Relaxed crystal structures

Cu7S (P4/nmm), relaxed in r2SCAN+rVV10:
{"group": "P4/nmm", "origin": 1, "cell": {"a": 3.651, "c": 15.236}, "sites": [["Cu", "2c", 0, 0.5, 0.0009], ["Cu", "4f", 0, 0, 0.1127], ["Cu", "2c", 0, 0.5, 0.2251], ["Cu", "2c", 0, 0.5, 0.7762], ["Cu", "4f", 0, 0, 0.3391], ["S", "2c", 0, 0.5, 0.4245]]}

Cu29S4 (P4mm), relaxed in r2SCAN+rVV10:
{"group": "P4mm", "cell": {"a": 5.11, "c": 15.851}, "sites": [["Cu", "1a", 0, 0, -0.0008], ["Cu", "1b", 0.5, 0.5, 0], ["Cu", "2c", 0.5, 0, 0.0009], ["Cu", "4d", 0.2492, 0.2492, 0.1102], ["Cu", "4d", 0.2503, 0.2503, 0.8902], ["Cu", "1a", 0, 0, 0.2205], ["Cu", "1b", 0.5, 0.5, 0.2185], ["Cu", "2c", 0.5, 0, 0.2204], ["Cu", "1a", 0, 0, 0.7802], ["Cu", "1b", 0.5, 0.5, 0.7799], ["Cu", "2c", 0.5, 0, 0.7812], ["Cu", "4d", 0.2541, 0.2541, 0.3319], ["Cu", "4d", 0.2519, 0.2519, 0.6686], ["S", "2c", 0.5, 0, 0.4234], ["S", "1a", 0, 0, 0.5856], ["S", "1b", 0.5, 0.5, 0.5826], ["Cu", "1a", 0, 0, 0.4458]]}

Cu57S8 (P4mm), relaxed in r2SCAN+rVV10:
{"group": "P4mm", "cell": {"a": 7.263, "c": 15.647}, "sites": [["Cu", "1a", 0, 0, 0], ["Cu", "1b", 0.5, 0.5, -0.0002], ["Cu", "2c", 0.5, 0, 0.0003], ["Cu", "4d", 0.2498, 0.2498, 0.0018], ["Cu", "4e", 0.2498, 0, 0.1118], ["Cu", "4f", 0.2509, 0.5, 0.1113], ["Cu", "4e", 0.2504, 0, 0.8903], ["Cu", "4f", 0.2501, 0.5, 0.8903], ["Cu", "1a", 0, 0, 0.2207], ["Cu", "1b", 0.5, 0.5, 0.2228], ["Cu", "2c", 0.5, 0, 0.22], ["Cu", "4d", 0.2515, 0.2515, 0.2222], ["Cu", "1a", 0, 0, 0.7805], ["Cu", "1b", 0.5, 0.5, 0.779], ["Cu", "2c", 0.5, 0, 0.7795], ["Cu", "4d", 0.2504, 0.2504, 0.781], ["Cu", "4e", 0.2544, 0, 0.3321], ["Cu", "4f", 0.2488, 0.5, 0.3366], ["Cu", "4e", 0.2527, 0, 0.6685], ["Cu", "4f", 0.2504, 0.5, 0.6664], ["S", "4d", 0.2476, 0.2476, 0.4229], ["S", "1a", 0, 0, 0.5865], ["S", "1b", 0.5, 0.5, 0.5818], ["S", "2c", 0.5, 0, 0.5822], ["Cu", "1a", 0, 0, 0.4452]]}

Cu29Se4 (P4mm), relaxed in r2SCAN+rVV10:
{"group": "P4mm", "cell": {"a": 5.145, "c": 16.167}, "sites": [["Cu", "1a", 0, 0, -0.0006], ["Cu", "1b", 0.5, 0.5, 0], ["Cu", "2c", 0.5, 0, 0.001], ["Cu", "4d", 0.2494, 0.2494, 0.107], ["Cu", "4d", 0.2503, 0.2503, 0.8937], ["Cu", "1a", 0, 0, 0.2134], ["Cu", "1b", 0.5, 0.5, 0.212], ["Cu", "2c", 0.5, 0, 0.214], ["Cu", "1a", 0, 0, 0.7867], ["Cu", "1b", 0.5, 0.5, 0.7866], ["Cu", "2c", 0.5, 0, 0.7882], ["Cu", "4d", 0.2534, 0.2534, 0.3215], ["Cu", "4d", 0.2518, 0.2518, 0.6793], ["Se", "2c", 0.5, 0, 0.424], ["Se", "1a", 0, 0, 0.5851], ["Se", "1b", 0.5, 0.5, 0.5825], ["Cu", "1a", 0, 0, 0.436]]}
